Relaxed crystal structures

Cr3Mo8N12 (P-31m), relaxed in r2SCAN:
{"group": "P-31m", "cell": {"a": 4.831, "c": 11.05}, "sites": [["Mo", "4h", "1/3", "2/3", 0.2495], ["Mo", "2c", "1/3", "2/3", 0], ["Mo", "2d", "1/3", "2/3", 0.5], ["Cr", "2e", 0, 0, 0.2423], ["Cr", "1b", 0, 0, 0.5], ["N", "6k", 0.3269, 0, 0.1312], ["N", "6k", 0.3216, 0, 0.3702]]}
